Relaxed surfaces of Zn2Be4As2Te3 (I-4m2)

Miller indices refer to the conventional cell with roughly a = 4.0 Å, c = 27.6 Å. A slab's termination, or an adsorbate's site, needn't be the most stable one. Unless it was free, the lattice is the bulk crystal's, which may come from another functional.

A (101) slab (6 As, 12 Be, 9 Te and 6 Zn atoms), relaxed in r2SCAN with the first 11 atoms held:
33
Lattice="3.9861 0 0 -1.9931 14.2351 0 0 0 25.707" pbc="T T F"
Zn 1.993 13.677 11.077
As 1.993 0.994 11.296
Be 0 2.226 11.471
Te 1.993 6.42 12.064
Be 0 7.824 12.262
As 1.993 11.846 12.831
Zn 0 13.398 13.05
Te 0 3.333 13.64
Be 1.993 4.737 13.838
Te 0 8.949 14.434
Be 1.993 10.335 14.63
As 1.993 1.492 7.016
Zn 0 0.028 7.434
Be 0 2.382 7.855
Te 1.993 6.934 7.954
Be 0 7.958 8.731
As 1.993 12.359 8.886
Zn 0 13.853 9.197
Te 0 3.905 9.665
Be 1.993 5.338 9.829
Te 0 9.537 10.502
Be 1.993 10.928 10.691
Zn 1.993 13.18 14.919
As 1.993 0.453 15.388
Be 0 1.716 15.498
Te 1.993 5.887 16.006
Be 0 7.29 16.27
As 1.993 11.356 16.742
Zn 0 12.636 16.748
Be 1.993 3.89 17.284
Te 0 2.692 17.752
Be 1.993 9.498 17.888
Te 0 8.342 18.475

A (1 1 10) slab (12 As, 24 Be, 18 Te and 12 Zn atoms), relaxed in r2SCAN:
66
Lattice="5.6373 0 0 0 19.932 0 0 0 24.4494" pbc="T T F"
Te 1.515 7.947 7.04
Te 1.457 11.967 7.036
As 1.08 0.044 7.121
Te 1.433 15.988 7.064
As 1.564 4.03 7.194
Zn 2.682 1.926 7.429
Zn 0 2.292 7.686
Be 0.511 5.897 7.712
Be 0.372 9.941 7.662
Be 0.334 13.968 7.669
Be 0.303 17.952 7.75
As 4.086 17.879 9.046
Be 2.817 7.941 9.119
Be 2.765 11.966 9.114
Be 2.741 15.979 9.131
Be 2.685 4.02 9.217
Te 4.246 5.936 9.208
Te 4.194 9.967 9.194
Te 4.156 13.983 9.2
Zn 2.689 0.005 9.266
Zn 5.535 0.081 9.309
As 4.05 2.141 9.513
As 1.302 15.873 11.055
Te 1.399 7.959 11.173
Be 5.613 9.959 11.205
Te 1.371 11.981 11.169
Be 5.573 13.968 11.195
Zn 2.806 17.904 11.243
Zn 5.526 17.958 11.242
Be 5.634 1.985 11.321
Te 1.364 4.002 11.271
Be 5.585 5.987 11.261
As 1.344 0.07 11.405
As 4.162 13.888 13.044
Be 2.815 11.973 13.129
Be 2.794 4 13.245
Be 2.766 7.971 13.188
Te 4.182 9.956 13.178
Zn 2.707 15.932 13.207
Zn 5.625 15.986 13.206
Te 4.189 1.977 13.28
Te 4.217 6 13.277
Be 2.755 19.922 13.254
As 4.12 18.017 13.394
As 1.231 11.817 14.937
Zn 2.716 13.877 15.14
Te 1.428 8.022 15.241
Be 5.503 9.938 15.232
Zn 5.508 13.953 15.184
Te 1.338 19.907 15.249
Be 5.583 1.992 15.335
Te 1.376 3.991 15.255
Be 5.635 6.017 15.33
Be 5.559 17.911 15.319
As 1.267 16.011 15.403
Be 3.329 8.061 16.737
Be 3.121 15.938 16.7
Be 3.19 4.018 16.788
Zn 2.819 11.666 16.764
Be 3.153 19.923 16.78
Zn 5.5 12.032 17.021
As 4.382 9.928 17.255
As 3.898 13.914 17.328
Te 4.276 1.991 17.414
Te 4.334 6.011 17.41
Te 4.251 17.902 17.385

A (101) slab (6 As, 12 Be, 9 Te and 6 Zn atoms), relaxed in r2SCAN with the first 11 atoms held:
33
Lattice="3.9861 0 0 -1.9931 14.2351 0 0 0 25.511" pbc="T T F"
Te 0 3.891 11.077
Be 1.993 5.295 11.275
Te 0 9.507 11.871
Be 1.993 10.893 12.067
Zn 1.993 13.677 12.461
As 1.993 0.994 12.68
Be 0 2.226 12.854
Te 1.993 6.42 13.447
Be 0 7.824 13.646
As 1.993 11.846 14.215
Zn 0 13.398 14.434
Te 0 4.415 6.949
Be 1.993 5.425 7.732
Te 0 10.023 7.793
As 1.993 1.516 8.416
Zn 0 0.227 8.73
Be 1.993 10.978 8.657
Be 0 2.851 8.832
Te 1.993 7.001 9.51
Be 0 8.414 9.646
As 1.993 12.476 10.269
Zn 0 14.031 10.432
Te 0 3.351 15.023
Be 1.993 4.761 15.288
Te 0 8.949 15.81
Be 1.993 10.314 16.15
Be 0 1.39 16.354
Zn 1.993 12.937 16.439
As 1.993 0.484 16.879
Be 0 6.942 17.072
Te 1.993 5.74 17.539
Zn 0 12.531 18.13
As 1.993 11.236 18.212

A (116) slab (10 As, 20 Be, 15 Te and 10 Zn atoms), relaxed in r2SCAN with the first 19 atoms held:
55
Lattice="5.6373 0 0 0 16.4368 0 0 0 26.8212" pbc="T T F"
As 1.409 4.217 11.396
Be 2.819 12.564 11.473
Be 0 2.425 11.964
Te 4.228 10.623 11.952
Be 2.819 8.698 12.44
Te 1.409 0.5 12.452
Be 0 14.996 12.932
As 4.228 6.906 13.008
Zn 0 4.836 13.411
Zn 2.819 4.836 13.411
Te 1.409 13.055 13.411
As 4.228 2.767 13.813
Be 0 11.114 13.89
Be 2.819 0.975 14.381
Te 1.409 9.173 14.369
Be 0 7.248 14.857
Te 4.228 15.487 14.87
Be 2.819 13.546 15.349
As 1.409 5.456 15.425
Te 1.4 3.406 7.575
As 4.711 9.915 7.784
Zn 4.597 7.66 8.041
Te 1.533 15.882 8.376
Be 0.413 1.496 8.568
Zn 2.703 9.49 8.919
As 4.181 5.562 8.978
Be 0.337 4.438 9.407
Be 2.849 3.789 9.471
Te 1.49 12.079 9.483
Be 0.361 14.148 9.458
Be 5.572 10.192 9.896
Te 4.215 1.864 10.051
Be 2.746 16.372 10.469
As 1.413 8.432 10.673
Zn 2.9 6.534 10.781
Zn 5.635 6.437 10.979
Te 4.222 14.502 10.994
Zn 5.635 3.236 15.843
Te 4.222 11.607 15.828
Zn 2.9 3.139 16.04
As 1.413 1.24 16.149
Be 2.746 9.737 16.352
Te 4.215 7.809 16.77
Be 5.572 15.918 16.925
Te 1.49 14.031 17.338
Be 0.337 5.234 17.414
Be 2.849 5.884 17.35
Be 0.361 11.962 17.363
As 4.181 4.111 17.844
Zn 2.703 0.183 17.902
Be 0.413 8.177 18.253
Te 1.533 10.228 18.445
Zn 4.597 2.013 18.78
As 4.711 16.194 19.037
Te 1.4 6.267 19.246

A (103) slab (6 As, 12 Be, 9 Te and 6 Zn atoms), relaxed in r2SCAN with the first 14 atoms held:
33
Lattice="3.9861 0 0 -1.9931 15.3107 0 0 0 25.0953" pbc="T T F"
Be 0 7.793 10.626
Te 0 3.099 10.8
Zn 1.993 13.754 10.99
Be 1.993 4.404 11.353
As 0 15.197 11.602
Be 0 1.032 12.088
As 1.993 11.533 12.212
Zn 0 12.976 12.825
Te 0 8.32 13.015
Be 1.993 9.609 13.561
Te 1.993 4.931 13.742
Be 0 6.237 14.296
Te 0 1.542 14.469
Zn 1.993 12.197 14.659
Te 0 4.619 6.966
Zn 0 -0.001 7.418
As 1.993 1.354 7.829
Be 1.993 5.393 7.975
Be 0 2.562 8.306
As 1.993 13.137 8.568
Te 0 9.729 9.13
Be 1.993 10.995 9.072
Zn 0 14.497 9.16
Te 1.993 6.487 10.106
Be 1.993 2.83 15.063
Be 1.993 14.642 15.423
As 0 13.655 15.885
As 1.993 10.044 15.996
Zn 0 11.283 16.37
Be 1.993 8.011 16.58
Te 0 6.761 16.796
Be 0 4.446 17.381
Te 1.993 3.209 17.534

A (118) slab (10 As, 20 Be, 15 Te and 10 Zn atoms), relaxed in r2SCAN with the first 21 atoms held:
55
Lattice="5.6373 0 0 2.8186 18.0494 0 0 0 24.9421" pbc="T T F"
Te 4.228 6.384 10.553
Be 2.819 4.396 10.768
Te 4.228 2.409 10.983
Be 2.819 0.435 11.209
As 7.047 16.633 11.532
Zn 2.819 14.528 11.654
Zn 5.637 14.528 11.654
As 7.047 12.424 11.775
Be 5.637 10.572 12.098
Te 1.409 8.598 12.324
Be 5.637 6.611 12.539
Te 1.409 4.623 12.754
Be 5.637 2.635 12.969
Te 1.409 0.648 13.184
Be 2.819 16.724 13.41
As 4.228 14.872 13.733
Zn 2.819 12.767 13.855
Zn 5.637 12.767 13.855
As 4.228 10.663 13.976
Be 2.819 8.811 14.299
Te 4.228 6.838 14.526
As 4.64 2.132 6.798
Zn 7.208 17.911 6.955
As 7.06 15.607 7.273
Te 7.101 11.997 7.765
Zn 2.61 1.775 7.917
Te 1.529 8.111 8.183
Be 5.955 13.991 8.293
Zn 5.133 16.435 8.45
Be 6.007 10.116 8.634
Te 1.447 4.17 8.76
Be 5.572 2.112 8.871
Be 6 6.246 8.992
Zn 2.601 16.283 9.389
As 1.36 0.338 9.465
As 4.183 14.173 9.606
Be 2.8 12.341 9.771
Te 4.196 10.347 10.146
Be 2.784 8.348 10.289
Be 2.793 4.852 14.806
Te 4.214 2.857 14.963
Be 2.776 0.877 15.224
Te 7.023 16.927 15.395
Be 5.601 14.976 15.691
Be 6.127 7.047 16.043
Zn 5.65 10.918 15.986
As 6.872 13.045 15.975
As 1.478 9.019 16.155
Be 6.021 3.025 16.495
Zn 3.106 10.797 16.601
Be 3.2 13.202 16.834
Te 1.524 5.084 16.901
Be 3.183 17.081 16.919
Te 1.498 1.084 17.327
Te 4.259 15.091 17.727

A (100) slab (12 As, 24 Be, 18 Te and 12 Zn atoms), relaxed in r2SCAN:
66
Lattice="3.9861 0 0 0 28.1898 0 0 0 24.2254" pbc="T T F"
As 0 15.653 6.781
Te 0 4.223 6.936
Te 0 21.097 6.943
Te 0 9.923 7.029
As 0 26.61 6.979
Zn 1.993 27.887 7.262
Zn 1.993 14.274 7.383
Be 1.993 16.658 7.506
Be 1.993 5.325 7.58
Be 1.993 22.226 7.579
Be 1.993 10.973 7.776
Be 0 25.45 8.899
Zn 0 28.173 8.902
As 1.993 1.625 8.987
Be 0 2.857 8.992
Be 0 19.809 9.024
Te 1.993 7.134 9.135
Be 0 8.55 9.074
Te 1.993 18.37 9.117
Te 1.993 24.039 9.105
As 1.993 12.662 9.202
Zn 0 14.168 9.229
Zn 1.993 0.054 10.971
As 0 26.67 11.042
Te 0 4.267 11.055
Be 1.993 5.686 11.134
Te 0 9.936 11.128
As 0 15.749 11.126
Te 0 21.179 11.081
Be 1.993 22.611 11.094
Be 1.993 16.993 11.181
Be 1.993 11.328 11.305
Zn 1.993 14.191 11.359
Zn 0 0.096 12.867
Be 0 25.422 12.92
Be 0 2.899 13.044
As 1.993 1.654 13.099
Te 1.993 7.085 13.145
Be 0 8.516 13.131
Be 0 19.781 13.091
Te 1.993 24.031 13.098
As 1.993 12.575 13.183
Te 1.993 18.362 13.17
Zn 0 14.149 13.254
Zn 1.993 0.073 14.996
As 0 26.757 15.023
Te 0 4.275 15.108
Te 0 9.945 15.12
Te 0 21.229 15.09
Be 1.993 5.715 15.202
As 0 15.72 15.238
Be 1.993 16.952 15.233
Be 1.993 22.645 15.152
Be 1.993 11.355 15.327
Zn 1.993 14.078 15.323
Be 0 25.068 16.449
Be 0 8.131 16.646
Be 0 19.42 16.645
Be 0 2.563 16.719
Zn 0 0.179 16.842
Zn 0 13.792 16.964
As 1.993 12.515 17.246
Te 1.993 24.018 17.196
Te 1.993 7.002 17.282
Te 1.993 18.318 17.29
As 1.993 1.559 17.444
